Relaxed structures from a DFT study of gaseous BH2(SiMe3); name: (trimethylsilyl)borane

They can include metastable forms and fragments. An ion may have rearranged or come apart. Learned potentials proposed many of the starting structures.

The neutral form of BH2(SiMe3) (1 B, 3 C, 11 H and 1 Si atoms, singlet), relaxed in ωB97X-D3(BJ):
16
pbc="F F F"
B 0.027 1.646 1.33
H -0.689 2.599 1.175
H 0.822 1.724 2.229
C 1.172 0.458 -1.306
Si -0.029 0.056 0.089
C 0.531 -1.521 0.942
C -1.742 -0.208 -0.636
H 0.874 1.37 -1.849
H 2.197 0.606 -0.93
H 1.198 -0.371 -2.032
H -0.143 -1.793 1.771
H 0.547 -2.366 0.233
H 1.544 -1.407 1.358
H -2.48 -0.441 0.147
H -2.09 0.693 -1.166
H -1.739 -1.045 -1.354

The cation of BH2(SiMe3) (1 B, 3 C, 11 H and 1 Si atoms, charge +1, doublet), relaxed in ωB97X-D3(BJ):
16
pbc="F F F"
B 0.669 1.566 0.593
H 1.473 1.421 1.458
H -0.087 2.467 0.412
C 1.093 0.696 -0.907
Si -0.275 -0.205 0.2
C 0.368 -1.723 0.998
C -1.939 -0.143 -0.561
H 0.579 0.862 -1.863
H 1.615 1.68 -0.707
H 1.913 -0.034 -0.958
H -0.318 -2.043 1.8
H 0.417 -2.54 0.258
H 1.368 -1.567 1.429
H -2.703 -0.402 0.189
H -2.167 0.853 -0.968
H -2.006 -0.889 -1.373

The anion of BH2(SiMe3) (1 B, 3 C, 11 H and 1 Si atoms, charge -1, doublet), relaxed in ωB97X-D3(BJ):
16
pbc="F F F"
B -1.225 1.588 0.955
H -0.762 2.688 1.194
H -2.362 1.362 1.328
C 0.946 -0.898 1.259
Si -0.143 0.187 0.108
C 1.135 0.823 -1.162
C -1.158 -1.124 -0.841
H 1.52 -1.656 0.692
H 0.32 -1.421 2.001
H 1.661 -0.268 1.817
H 0.631 1.33 -2.002
H 1.808 1.56 -0.688
H 1.756 0.004 -1.569
H -0.515 -1.922 -1.256
H -1.716 -0.659 -1.671
H -1.897 -1.594 -0.168

The neutral form of BH(SiMe3) (1 B, 3 C, 10 H and 1 Si atoms, doublet), relaxed in ωB97X-D3(BJ):
15
pbc="F F F"
B 0.809 -0.531 -2.036
H 0.794 -1.4 -2.856
C -0.151 -1.539 0.89
Si 0.14 -0.049 -0.22
C 1.329 1.117 0.642
C -1.497 0.827 -0.528
H -0.541 -1.219 1.87
H 0.783 -2.095 1.066
H -0.878 -2.233 0.442
H 0.935 1.412 1.628
H 1.489 2.03 0.047
H 2.311 0.643 0.801
H -1.364 1.725 -1.151
H -2.225 0.167 -1.027
H -1.934 1.143 0.433

The cation of BH(SiMe3) (1 B, 3 C, 10 H and 1 Si atoms, charge +1, singlet), relaxed in ωB97X-D3(BJ):
15
pbc="F F F"
B 0.81 -0.648 -1.837
H 1.266 -1.01 -2.874
C -0.202 -1.601 0.896
Si 0.026 -0.022 -0.058
C 1.337 1.113 0.613
C -1.554 0.822 -0.559
H -0.627 -1.33 1.878
H 0.747 -2.125 1.081
H -0.908 -2.291 0.41
H 0.973 1.493 1.583
H 1.518 1.983 -0.035
H 2.29 0.596 0.799
H -1.382 1.691 -1.212
H -2.263 0.137 -1.047
H -2.032 1.192 0.364

The anion of BH(SiMe3) (1 B, 3 C, 10 H and 1 Si atoms, charge -1, triplet), relaxed in ωB97X-D3(BJ):
15
pbc="F F F"
B -0.751 1.195 1.896
H -1.688 1.315 2.645
C 0.012 -1.674 0.519
Si -0.116 0.231 0.348
C -1.141 0.426 -1.26
C 1.641 0.739 -0.191
H -0.977 -2.109 0.741
H 0.686 -1.941 1.351
H 0.397 -2.144 -0.406
H -0.701 -0.145 -2.099
H -1.197 1.488 -1.554
H -2.174 0.07 -1.105
H 1.974 0.17 -1.078
H 1.673 1.815 -0.434
H 2.36 0.563 0.627
